Relaxed structures from a DFT study of interstitial H in amorphous In-Ga-Zn oxide (In:Ga:Zn = 1:2:1)

They can include metastable forms and reference structures, such as a clean host or a free molecule. Learned potentials proposed many of the starting structures, and made any amorphous part.

A periodic cell (Ga36HIn18O99Zn18, charge +1), relaxed in r2SCAN:
172
Lattice="12.8322 0 0 0 12.8322 0 0 0 12.8322" pbc="T T T"
Zn 2.079 2.317 0.032
Ga 2.185 12.146 0.017
O 6.776 7.995 0.127
Zn 7.241 1.337 0.273
O 11.849 9.091 0.271
O 9.496 7.05 0.38
O 8.777 10.137 0.412
O 10.505 12.606 0.53
O 4.558 0.201 0.749
O 12.417 6.306 0.726
O 5.838 10.336 0.651
O 4.296 8.07 0.84
O 7.624 12.405 0.775
Ga 10.076 2.885 0.992
O 6.239 2.757 1.071
O 1.501 3.69 1.147
O 4.297 5.262 1.061
O 1.598 7.771 1.209
O 2.925 10.795 1.174
In 12.396 0.144 1.365
O 1.616 0.664 1.376
O 11.708 2.204 1.442
Ga 7.362 9.388 1.352
O 7.303 5.514 1.524
Ga 4.636 11.374 1.584
Ga 9.203 11.719 1.585
In 5.582 6.793 1.963
Ga 2.258 9.301 2.034
Zn 4.922 1.654 2.055
Ga 11.855 9.487 2.053
Ga 0.044 3.428 2.21
Ga 7.267 3.806 2.206
Zn 3.131 4.227 2.238
Zn 8.84 6.589 2.218
O 8.958 3.042 2.455
O 10.636 10.801 2.601
In 0.289 6.559 2.7
O 7.356 8.032 2.696
O 0.661 9.896 2.851
O 7.642 10.59 2.909
O 8.729 0.219 2.953
O 3.594 2.544 3.038
O 11.497 7.954 3.025
Zn 2.088 1.308 3.148
O 12.035 4.793 3.062
O 2.032 5.396 3.41
O 4.881 11.133 3.411
O 12.35 0.021 3.451
O 3.264 8.748 3.486
O 5.906 0.817 3.687
Ga 7.22 12.253 3.714
O 0.615 2.537 3.842
O 6.481 3.765 3.845
O 4.843 6.214 3.833
Ga 9.243 1.673 3.936
O 9.525 6.087 3.908
Ga 7.615 9.183 4.175
Ga 11.257 11.537 4.216
Zn 2.999 6.918 4.304
Zn 10.659 4.59 4.487
Ga 10.409 7.608 4.456
O 10.678 2.616 4.615
Ga 4.42 9.569 4.628
Ga 12.078 1.404 4.689
O 2.327 0.288 4.77
Zn 0.594 9.336 4.785
In 4.296 12.612 4.847
Ga 5.824 5.149 4.93
O 0.937 7.383 4.871
In 1.361 4.185 5.008
O 9.178 8.885 4.991
O 10.32 0.074 5.053
Ga 6.179 2.211 5.062
O 7.997 1.886 5.31
O 6.141 9.098 5.27
O 11.828 10.337 5.443
O 7.456 11.74 5.456
O 12.515 4.969 5.949
O 3.866 8.011 5.988
O 4.164 10.819 5.977
O 5.555 3.707 6.119
O 6.63 6.358 6.09
O 11.156 7.488 6.118
O 5.072 1.08 6.243
O 2.834 5.345 6.278
Ga 1.713 0.926 6.417
O 12.694 0.979 6.368
O 2.137 2.746 6.441
O 9.559 4.483 6.448
Ga 12.814 6.775 6.449
O 1.352 9.801 6.592
In 9.176 12.252 6.616
Zn 9.052 2.69 6.735
Ga 5.585 7.732 6.755
Zn 9.782 8.816 6.891
Zn 6.727 10.579 6.855
Zn 8.271 5.814 7.017
Ga 2.863 7.008 7.206
Ga 2.802 10.678 7.199
Zn 11.243 4.519 7.392
Ga 2.997 3.965 7.486
O 2.437 12.466 7.519
O 8.67 10.431 7.576
In 12.497 10.436 7.585
O 9.341 1.149 7.861
Ga 5.996 3.57 7.9
O 1.193 7.091 7.893
Ga 5.232 0.585 8.028
O 8.75 7.426 8.02
O 6.274 8.933 8.045
O 10.976 11.846 7.987
O 4.417 6.836 8.217
In 11.633 0.923 8.348
O 6.103 11.827 8.265
O 6.555 1.88 8.378
O 7.322 4.682 8.397
O 11.731 5.991 8.519
O 11.123 9.094 8.468
O 11.63 3.04 8.571
O 4.356 3.687 8.642
O 3.373 9.971 8.818
O 0.854 1.348 8.957
O 1.891 4.328 9.026
Ga 7.559 8.25 9.247
Zn 5.231 10.395 9.219
Ga 0.569 3.066 9.342
O 4.065 0.721 9.439
In 9.818 10.564 9.351
In 10.384 7.264 9.459
O 0.591 11.207 9.481
In 8.009 1.091 9.609
In 2.137 12.686 9.672
In 0.5 5.98 9.835
Ga 4.794 6.916 9.993
Ga 7.961 4.511 10.082
O 8.874 2.914 10.185
O 6.595 7.098 10.284
Zn 3.483 3.997 10.351
O 8.988 8.831 10.379
O 11.159 1.089 10.547
O 9.207 5.796 10.549
Ga 2.656 9.633 10.525
O 8.818 12.178 10.532
In 10.876 3.201 10.718
O 12.79 3.995 10.809
O 6.155 10.007 10.859
O 3.972 8.351 11.001
O 4.189 5.621 11.112
O 10.974 10.831 11.107
O 11.652 7.046 11.167
Ga 12.803 10.661 11.184
O 3.003 11.299 11.25
O 6.564 0.687 11.265
O 1.025 9.151 11.261
In 4.492 0.963 11.47
O 1.501 6.602 11.483
Ga 10.414 12.602 11.547
O 6.95 4.555 11.617
O 2.316 0.846 11.659
H 8.81 2.541 11.828
O 3.912 2.941 11.917
In 7.209 11.453 11.851
In 7.775 6.423 12.095
Ga 5.294 8.947 12.26
Zn 10.05 9.009 12.3
Ga 0.285 7.734 12.468
O 9.046 1.941 12.575
Zn 5.314 4.164 12.563
O 10.418 4.218 12.586
Ga 10.928 5.992 12.594
O 0.374 11.748 12.621
In 3.112 6.616 12.722

A periodic cell (Ga36HIn18O99Zn18, charge +1), relaxed in HSE06:
172
Lattice="12.8322 0 0 0 12.8322 0 0 0 12.8322" pbc="T T T"
Zn 2.095 2.306 0.045
Ga 2.173 12.141 0.009
O 6.797 8.019 0.114
Zn 7.253 1.335 0.258
O 11.848 9.094 0.285
O 9.488 7.035 0.383
O 8.787 10.132 0.437
O 10.517 12.609 0.521
O 4.571 0.193 0.745
O 12.414 6.32 0.735
O 5.831 10.334 0.668
O 4.32 8.041 0.817
O 7.646 12.4 0.756
Ga 10.08 2.895 0.984
O 4.276 5.266 1.048
O 6.252 2.75 1.075
O 1.49 3.679 1.149
O 1.601 7.779 1.207
O 2.916 10.79 1.165
In 12.396 0.158 1.361
O 1.607 0.656 1.372
O 11.703 2.211 1.448
Ga 7.353 9.403 1.358
O 7.277 5.512 1.543
Ga 4.623 11.37 1.586
Ga 9.218 11.72 1.572
In 5.568 6.78 1.963
Ga 2.245 9.308 2.042
Zn 4.942 1.638 2.059
Ga 11.857 9.488 2.064
Ga 0.043 3.425 2.219
Ga 7.263 3.804 2.212
Zn 3.116 4.229 2.234
Zn 8.805 6.593 2.223
O 8.958 3.045 2.443
O 10.639 10.803 2.604
In 0.29 6.559 2.699
O 7.334 8.038 2.69
O 8.742 0.214 2.946
O 0.659 9.906 2.856
O 7.622 10.589 2.928
O 3.593 2.535 3.001
O 11.516 7.96 3.043
Zn 2.087 1.315 3.145
O 12.048 4.796 3.065
O 12.341 0.03 3.442
O 2.021 5.39 3.421
O 4.838 11.135 3.412
O 3.279 8.74 3.466
O 5.917 0.797 3.701
Ga 7.251 12.255 3.734
O 6.48 3.75 3.848
O 4.849 6.188 3.824
Ga 9.245 1.679 3.916
O 0.612 2.541 3.851
O 9.538 6.091 3.896
Ga 7.603 9.172 4.174
Ga 11.259 11.543 4.212
Zn 3.009 6.915 4.294
Zn 10.659 4.589 4.479
Ga 10.412 7.606 4.457
O 10.677 2.611 4.603
Ga 4.41 9.575 4.619
Ga 12.075 1.401 4.69
O 2.347 0.302 4.769
Zn 0.582 9.349 4.793
Ga 5.827 5.134 4.932
O 0.947 7.397 4.852
In 4.3 12.603 4.859
In 1.358 4.182 5.012
O 9.161 8.857 4.992
O 10.326 0.073 5.055
Ga 6.19 2.196 5.067
O 8.008 1.887 5.292
O 6.129 9.104 5.266
O 11.819 10.353 5.448
O 7.488 11.749 5.47
O 12.531 4.98 5.953
O 3.863 7.995 5.979
O 4.125 10.813 5.964
O 5.585 3.692 6.122
O 6.618 6.35 6.092
O 11.176 7.49 6.11
O 5.084 1.065 6.247
O 2.834 5.331 6.284
Ga 1.711 0.923 6.405
O 12.696 0.984 6.368
O 2.125 2.745 6.441
Ga 0.007 6.786 6.414
O 9.569 4.478 6.462
O 1.331 9.819 6.606
In 9.204 12.25 6.622
Zn 9.074 2.676 6.711
Ga 5.578 7.734 6.746
Zn 9.789 8.805 6.891
Zn 6.755 10.578 6.86
Zn 8.257 5.794 7.029
Ga 2.866 6.994 7.202
Ga 2.787 10.685 7.207
Zn 11.257 4.542 7.398
Ga 2.98 3.956 7.491
O 2.427 12.474 7.521
O 8.695 10.44 7.578
In 12.487 10.437 7.596
O 9.341 1.143 7.862
Ga 5.994 3.551 7.906
O 1.191 7.071 7.874
Ga 5.238 0.57 8.034
O 8.768 7.409 8.02
O 6.291 8.922 8.035
O 10.987 11.854 8
O 4.411 6.855 8.218
O 6.081 11.805 8.248
In 11.641 0.924 8.355
O 6.553 1.865 8.398
O 7.309 4.666 8.415
O 11.12 9.098 8.472
O 11.632 3.034 8.565
O 4.349 3.673 8.627
O 11.721 5.977 8.576
O 3.362 9.971 8.817
O 0.839 1.341 8.989
O 1.885 4.317 9.029
Ga 7.573 8.229 9.227
Zn 5.229 10.376 9.214
Ga 0.562 3.064 9.339
O 4.072 0.694 9.447
In 9.82 10.562 9.354
In 10.388 7.271 9.472
O 0.597 11.209 9.477
In 8.026 1.106 9.613
In 2.138 12.688 9.674
In 0.498 5.97 9.848
Ga 4.788 6.936 9.99
Ga 7.956 4.521 10.097
O 8.874 2.927 10.202
Zn 3.506 4.005 10.344
O 6.584 7.123 10.281
O 8.984 8.837 10.361
O 11.14 1.098 10.543
O 9.182 5.823 10.55
Ga 2.646 9.636 10.523
O 8.816 12.186 10.529
In 10.882 3.199 10.71
O 12.783 3.991 10.799
O 6.131 10.046 10.88
O 3.975 8.37 10.998
O 4.169 5.642 11.095
O 10.979 10.843 11.093
O 11.637 7.058 11.185
Ga 12.807 10.672 11.177
O 2.972 11.298 11.242
O 6.564 0.69 11.26
O 1.015 9.156 11.257
In 4.495 0.96 11.469
O 1.491 6.611 11.484
Ga 10.417 12.599 11.54
O 6.94 4.591 11.622
O 2.333 0.841 11.663
H 8.828 2.543 11.82
In 7.204 11.47 11.843
O 3.929 2.934 11.903
In 7.769 6.45 12.082
Ga 5.305 8.953 12.26
Zn 10.045 8.99 12.328
Ga 0.281 7.744 12.473
O 9.051 1.956 12.576
Zn 5.316 4.158 12.578
O 10.437 4.218 12.575
Ga 10.929 5.996 12.603
O 0.363 11.762 12.614
In 3.111 6.622 12.708

A periodic cell (Ga36HIn18O99Zn18, net moment 1 μB), relaxed in r2SCAN:
172
Lattice="12.8322 0 0 0 12.8322 0 0 0 12.8322" pbc="T T T"
Ga 2.256 12.139 0.015
Zn 7.545 1.476 0.063
Zn 2.117 2.296 0.077
O 6.788 7.995 0.154
O 11.863 9.076 0.31
O 9.523 7.061 0.422
O 8.774 10.151 0.443
O 10.624 12.462 0.6
O 4.55 0.15 0.721
O 5.874 10.345 0.665
O 7.726 12.514 0.738
O 12.432 6.291 0.759
O 4.32 8.067 0.845
Ga 10.11 2.754 0.914
O 6.35 2.706 0.986
O 4.33 5.257 1.053
O 1.534 3.689 1.17
O 1.616 7.756 1.223
O 2.939 10.757 1.179
In 12.481 0.12 1.385
O 1.69 0.655 1.394
O 11.771 2.177 1.435
Ga 7.382 9.373 1.376
O 7.334 5.504 1.545
Ga 4.642 11.344 1.596
Ga 9.235 11.714 1.607
Zn 5.043 1.605 1.984
In 5.613 6.782 1.96
Ga 2.254 9.288 2.057
Ga 11.84 9.458 2.094
Ga 0.069 3.408 2.22
Ga 7.311 3.775 2.164
Zn 8.878 6.564 2.242
Zn 3.175 4.219 2.253
O 8.974 2.938 2.373
In 0.324 6.56 2.725
O 7.383 8.017 2.719
O 10.597 10.72 2.679
O 0.657 9.857 2.885
O 7.613 10.581 2.925
O 8.785 0.17 2.999
O 3.7 2.512 2.955
O 11.505 7.918 3.064
Zn 2.168 1.335 3.159
O 12.144 4.773 3.152
O 2.079 5.388 3.429
O 4.848 11.101 3.419
O 3.255 8.717 3.506
O 12.373 12.805 3.462
O 5.939 0.784 3.678
Ga 7.263 12.247 3.743
O 0.651 2.501 3.842
O 6.522 3.741 3.808
O 4.872 6.192 3.826
Ga 9.269 1.675 3.924
O 9.559 6.045 3.937
Ga 7.611 9.176 4.196
Ga 11.272 11.503 4.241
Zn 3.026 6.888 4.338
Zn 10.717 4.581 4.549
Ga 10.406 7.588 4.493
O 10.719 2.605 4.571
Ga 4.41 9.55 4.64
Ga 12.099 1.366 4.688
O 2.358 0.296 4.775
Zn 0.584 9.275 4.824
In 4.317 12.593 4.845
Ga 5.883 5.137 4.904
O 0.918 7.329 4.936
Ga 6.205 2.202 5.048
In 1.282 4.211 5
O 9.166 8.861 5.021
O 10.363 0.058 5.081
O 8.021 1.87 5.295
O 6.131 9.085 5.281
O 11.836 10.303 5.473
O 7.484 11.698 5.474
O 12.433 4.944 5.985
O 3.861 7.982 5.995
O 4.165 10.805 5.986
O 5.612 3.711 6.096
O 6.646 6.371 6.069
O 5.084 1.079 6.221
O 11.141 7.497 6.159
O 2.751 5.345 6.325
Ga 1.726 0.925 6.422
O 12.713 0.929 6.365
O 2.093 2.753 6.412
O 9.486 4.433 6.53
Ga 12.766 6.737 6.549
O 1.371 9.785 6.613
In 9.211 12.202 6.623
Zn 8.987 2.638 6.818
Ga 5.582 7.716 6.768
Zn 9.775 8.812 6.931
Zn 6.735 10.563 6.882
Zn 8.228 5.797 7.079
Ga 2.838 7.012 7.231
Ga 2.812 10.679 7.216
Ga 2.864 3.959 7.527
Zn 11.173 4.477 7.467
O 2.467 12.471 7.527
O 8.676 10.413 7.628
In 12.515 10.399 7.614
O 9.331 1.07 7.864
Ga 5.938 3.598 7.906
Ga 5.245 0.6 8.014
O 1.183 7.094 7.952
O 8.742 7.424 8.05
O 11.005 11.814 7.983
O 6.266 8.927 8.058
O 4.41 6.833 8.224
In 11.66 0.893 8.344
O 6.578 1.906 8.304
O 6.084 11.826 8.255
O 7.121 4.837 8.468
O 11.728 6.012 8.494
O 11.128 9.093 8.518
O 11.621 2.987 8.559
O 4.271 3.635 8.607
O 3.374 9.957 8.83
O 0.897 1.359 8.952
O 1.817 4.293 9.109
Zn 5.222 10.415 9.245
Ga 7.565 8.273 9.269
O 4.099 0.719 9.447
Ga 0.472 3.028 9.439
In 9.846 10.609 9.402
In 10.383 7.273 9.487
O 0.615 11.201 9.5
In 8.011 1.131 9.608
In 2.157 12.696 9.685
O 8.894 3.002 9.835
In 0.443 5.933 9.897
Ga 4.803 6.921 9.997
Ga 7.938 4.535 10.067
O 6.585 7.162 10.339
Zn 3.483 3.982 10.354
O 8.994 8.853 10.402
O 11.262 1.024 10.505
O 9.181 5.827 10.544
Ga 2.638 9.63 10.538
O 8.816 12.211 10.548
H 5.99 3.115 10.557
In 10.705 3.073 10.836
O 12.624 3.974 10.852
O 6.157 10.04 10.881
O 3.969 8.35 11.017
O 4.202 5.609 11.101
O 6.592 0.714 11.242
O 11.661 7.014 11.189
Ga 12.786 10.696 11.207
O 10.956 10.868 11.173
O 3.041 11.29 11.245
O 1.007 9.159 11.28
In 4.529 0.991 11.474
O 1.503 6.589 11.505
Ga 10.323 12.78 11.649
O 2.352 0.847 11.662
O 7.006 4.577 11.664
In 7.213 11.485 11.888
O 3.9 2.952 11.953
In 7.828 6.458 12.111
O 9.415 1.756 12.337
Ga 5.315 8.949 12.263
Zn 10.096 9.134 12.281
Ga 0.292 7.729 12.49
Zn 5.341 4.157 12.556
Ga 10.934 5.975 12.639
O 0.45 11.737 12.641
O 10.346 4.236 12.655
In 3.134 6.615 12.72

A periodic cell (Ga36HIn18O99Zn18, net moment 1 μB), relaxed in HSE06:
172
Lattice="12.8322 0 0 0 12.8322 0 0 0 12.8322" pbc="T T T"
Ga 2.241 12.133 0.009
Zn 7.55 1.473 0.06
Zn 2.133 2.284 0.09
O 6.803 8.011 0.14
O 11.859 9.076 0.321
O 9.505 7.028 0.433
O 8.78 10.146 0.464
O 10.631 12.458 0.592
O 4.563 0.144 0.719
O 5.867 10.341 0.68
O 7.74 12.505 0.721
O 12.431 6.306 0.763
O 4.339 8.041 0.827
Ga 10.117 2.763 0.918
O 6.361 2.704 0.994
O 4.305 5.264 1.045
O 1.521 3.676 1.171
O 1.617 7.764 1.221
O 2.933 10.754 1.171
In 12.476 0.125 1.384
O 1.677 0.643 1.392
O 11.767 2.175 1.447
Ga 7.375 9.379 1.378
O 7.299 5.494 1.571
Ga 4.631 11.341 1.596
Ga 9.243 11.712 1.598
Zn 5.058 1.592 1.991
In 5.596 6.768 1.963
Ga 2.243 9.294 2.063
Ga 11.841 9.455 2.102
Ga 0.068 3.404 2.228
Ga 7.306 3.767 2.182
Zn 3.157 4.22 2.248
Zn 8.841 6.557 2.247
O 8.972 2.936 2.369
In 0.32 6.552 2.721
O 7.357 8.018 2.712
O 10.604 10.725 2.678
O 3.693 2.505 2.92
O 0.655 9.87 2.886
O 7.601 10.575 2.942
O 8.788 0.164 2.991
O 12.135 4.775 3.133
O 11.525 7.923 3.08
Zn 2.164 1.337 3.154
O 2.061 5.378 3.44
O 4.82 11.108 3.42
O 3.27 8.715 3.487
O 12.367 12.812 3.457
O 5.947 0.768 3.694
O 6.517 3.725 3.821
O 4.869 6.166 3.82
Ga 7.281 12.242 3.757
Ga 9.273 1.669 3.913
O 0.649 2.51 3.853
O 9.569 6.049 3.928
Ga 7.602 9.161 4.192
Ga 11.272 11.509 4.237
Zn 3.028 6.89 4.325
Zn 10.72 4.577 4.538
Ga 10.411 7.584 4.492
O 10.718 2.595 4.563
Ga 4.405 9.556 4.632
Ga 12.1 1.365 4.69
O 2.379 0.312 4.776
Zn 0.575 9.293 4.827
Ga 5.874 5.12 4.911
O 0.933 7.347 4.911
In 4.321 12.585 4.857
In 1.297 4.202 5.012
O 9.152 8.833 5.019
O 10.361 0.056 5.078
Ga 6.216 2.186 5.059
O 8.033 1.87 5.285
O 6.122 9.088 5.276
O 11.825 10.317 5.477
O 7.506 11.711 5.486
O 12.459 4.959 5.976
O 3.86 7.969 5.987
O 4.129 10.799 5.972
O 5.63 3.693 6.106
O 6.631 6.359 6.071
O 11.165 7.499 6.148
O 5.096 1.062 6.229
O 2.76 5.328 6.332
Ga 1.727 0.92 6.415
O 12.717 0.929 6.363
O 2.087 2.75 6.427
O 9.51 4.436 6.531
Ga 12.8 6.753 6.505
O 1.349 9.811 6.622
In 9.227 12.212 6.628
Zn 9.018 2.636 6.79
Ga 5.579 7.718 6.759
Zn 9.787 8.808 6.926
Zn 6.762 10.564 6.888
Zn 8.224 5.783 7.075
Ga 2.846 6.998 7.226
Ga 2.799 10.686 7.223
Ga 2.858 3.952 7.541
Zn 11.2 4.502 7.466
O 2.462 12.478 7.531
O 8.7 10.427 7.622
In 12.503 10.407 7.621
O 9.327 1.074 7.864
Ga 5.94 3.579 7.915
O 1.186 7.081 7.923
Ga 5.246 0.583 8.024
O 8.762 7.411 8.043
O 6.286 8.917 8.047
O 11.01 11.827 7.992
O 4.41 6.853 8.226
O 6.061 11.803 8.242
O 6.568 1.889 8.331
In 11.667 0.895 8.352
O 11.629 2.981 8.536
O 7.137 4.805 8.467
O 11.727 6.008 8.539
O 11.124 9.103 8.518
O 4.274 3.637 8.606
O 3.362 9.956 8.829
O 0.883 1.349 8.98
O 1.813 4.285 9.115
Ga 7.582 8.25 9.247
Zn 5.22 10.393 9.241
Ga 0.465 3.027 9.426
In 9.845 10.614 9.397
O 4.102 0.697 9.457
In 10.391 7.281 9.493
O 0.612 11.209 9.495
In 8.024 1.146 9.612
In 2.157 12.698 9.688
O 8.896 3.005 9.877
In 0.43 5.917 9.92
Ga 4.797 6.941 9.996
Ga 7.941 4.542 10.077
O 6.578 7.182 10.328
Zn 3.499 3.994 10.356
O 8.993 8.864 10.378
O 11.244 1.031 10.502
O 9.16 5.853 10.539
Ga 2.628 9.63 10.535
O 8.813 12.219 10.546
H 6.027 3.13 10.555
In 10.711 3.066 10.848
O 12.615 3.963 10.838
O 6.133 10.076 10.902
O 3.972 8.369 11.015
O 4.183 5.634 11.091
O 6.591 0.722 11.239
O 11.649 7.016 11.202
Ga 12.789 10.708 11.197
O 10.956 10.871 11.16
O 3.009 11.289 11.239
O 0.995 9.166 11.274
In 4.53 0.988 11.475
O 1.495 6.599 11.505
Ga 10.315 12.787 11.65
O 2.368 0.841 11.668
O 6.989 4.611 11.659
O 3.921 2.946 11.942
In 7.202 11.503 11.881
In 7.824 6.481 12.096
Ga 5.322 8.955 12.265
Zn 10.107 9.175 12.274
O 9.425 1.757 12.353
Ga 0.287 7.737 12.492
Zn 5.343 4.155 12.58
O 0.437 11.748 12.634
O 10.372 4.231 12.653
Ga 10.93 5.982 12.653
In 3.13 6.624 12.709

A periodic cell (Ga36HIn18O99Zn18, charge -1), relaxed in r2SCAN:
172
Lattice="12.8322 0 0 0 12.8322 0 0 0 12.8322" pbc="T T T"
Ga 2.281 12.155 0.02
Zn 2.209 2.294 0.074
O 6.872 7.957 0.168
O 11.872 9.103 0.318
O 9.555 7.086 0.435
O 8.784 10.18 0.44
O 5.893 10.306 0.549
O 10.645 12.504 0.604
O 7.746 12.589 0.579
O 4.55 0.141 0.719
O 12.463 6.326 0.779
O 4.394 8.004 0.803
O 6.413 2.705 1.034
Ga 10.17 2.799 0.967
O 4.372 5.229 1.038
O 1.621 3.716 1.138
O 1.644 7.772 1.213
O 2.954 10.745 1.161
In 12.506 0.157 1.38
O 1.721 0.672 1.401
O 11.851 2.225 1.418
Ga 7.406 9.356 1.37
Ga 4.677 11.311 1.53
O 7.4 5.493 1.563
Ga 9.214 11.786 1.566
In 5.663 6.75 1.948
Zn 5.086 1.589 1.96
Ga 2.236 9.31 2.053
Ga 11.818 9.498 2.104
Ga 0.145 3.47 2.178
Ga 7.388 3.761 2.196
Zn 3.23 4.246 2.285
Zn 8.92 6.598 2.261
O 9.047 2.949 2.429
O 7.421 8.034 2.738
O 10.578 10.766 2.68
In 0.323 6.621 2.758
O 3.759 2.526 2.942
O 0.65 9.863 2.894
O 7.589 10.603 2.866
O 8.724 0.206 2.954
Zn 2.22 1.378 3.149
O 12.179 4.797 3.133
O 11.463 7.956 3.067
O 2.092 5.413 3.432
O 4.86 11.097 3.363
O 12.316 0.033 3.455
O 3.257 8.694 3.465
O 5.934 0.776 3.676
Ga 7.24 12.243 3.735
O 0.701 2.557 3.816
O 6.578 3.745 3.827
O 4.9 6.159 3.8
Ga 9.298 1.608 4.017
O 9.586 6.068 3.963
Ga 7.604 9.249 4.205
Zn 3.073 6.881 4.327
Ga 11.238 11.554 4.252
Zn 10.728 4.586 4.513
Ga 10.392 7.636 4.527
O 10.738 2.62 4.585
Ga 4.406 9.548 4.581
Ga 12.166 1.452 4.651
O 2.336 0.317 4.75
In 4.295 12.588 4.815
Ga 5.936 5.15 4.904
O 0.867 7.342 4.94
Zn 0.597 9.299 4.857
Ga 6.197 2.214 5.035
In 1.261 4.265 5.015
O 10.253 0.06 5.078
O 9.146 8.907 5.056
O 6.093 9.067 5.229
O 8.003 1.834 5.349
O 7.479 11.576 5.422
O 11.879 10.372 5.461
O 4.059 10.792 5.885
O 12.375 4.973 5.97
O 3.844 7.941 5.972
O 5.614 3.735 6.085
O 6.658 6.385 6.072
O 5.007 1.152 6.153
O 11.107 7.558 6.196
O 12.686 0.934 6.325
O 2.705 5.335 6.334
Ga 1.701 0.926 6.409
O 2.053 2.761 6.414
O 9.385 4.439 6.6
Ga 12.71 6.757 6.587
In 9.114 12.217 6.65
O 1.384 9.754 6.677
Ga 5.569 7.707 6.779
Zn 8.876 2.654 6.946
Zn 6.647 10.506 6.897
Zn 9.671 8.824 6.998
Zn 8.2 5.872 7.176
Ga 2.816 7.005 7.224
Ga 2.846 10.67 7.249
Ga 2.821 3.951 7.547
Zn 11.098 4.514 7.464
O 2.42 12.46 7.498
In 12.508 10.425 7.613
O 8.608 10.466 7.712
O 9.235 1.044 7.926
Ga 5.916 3.633 7.888
Ga 5.129 0.684 7.955
O 1.166 7.083 7.962
O 6.264 8.894 8.01
O 5.824 11.846 7.992
O 10.987 11.835 7.956
O 4.38 6.82 8.218
O 8.674 7.496 8.161
In 11.591 0.925 8.325
O 6.516 1.93 8.306
O 11.591 3.012 8.51
O 7.07 4.864 8.503
O 11.7 6.05 8.484
O 11.11 9.128 8.524
O 4.264 3.718 8.596
O 0.837 1.372 8.914
O 3.457 10.092 8.893
O 1.793 4.271 9.131
O 3.948 0.943 9.343
Ga 0.414 3.035 9.427
Ga 7.423 8.436 9.44
In 9.864 10.649 9.423
In 10.338 7.3 9.512
O 0.608 11.223 9.513
Zn 5.229 10.897 9.552
In 7.868 1.142 9.7
In 2.114 12.736 9.652
O 8.893 3.011 9.764
In 0.424 5.944 9.896
Ga 4.802 6.863 9.983
Ga 7.929 4.53 10.068
Zn 3.499 3.901 10.363
O 6.58 7.074 10.371
O 11.288 1.076 10.498
O 9.046 8.88 10.478
Ga 2.69 9.652 10.546
O 9.219 5.779 10.566
O 8.836 12.28 10.578
O 6.384 9.749 10.726
O 6.026 12.486 10.667
O 12.568 4.006 10.828
In 10.651 3.114 10.853
O 3.98 8.323 11.009
O 4.167 5.562 11.087
O 11.673 7.042 11.193
Ga 12.802 10.717 11.221
O 10.979 10.928 11.182
H 6.89 1.853 11.267
O 1.05 9.196 11.299
O 3.105 11.323 11.252
In 4.539 0.858 11.404
O 1.503 6.601 11.503
Ga 10.351 0.008 11.649
O 2.34 0.847 11.65
O 7.015 4.539 11.664
O 4.022 2.852 11.918
In 7.294 11.327 11.853
In 7.872 6.376 12.148
Ga 5.401 8.825 12.193
Zn 10.105 9.12 12.276
O 9.51 1.824 12.365
Ga 0.323 7.759 12.495
Zn 5.39 4.091 12.578
O 10.359 4.286 12.707
Ga 10.97 6.008 12.655
In 3.149 6.583 12.709
O 0.476 11.74 12.668
Zn 7.586 1.564 12.766
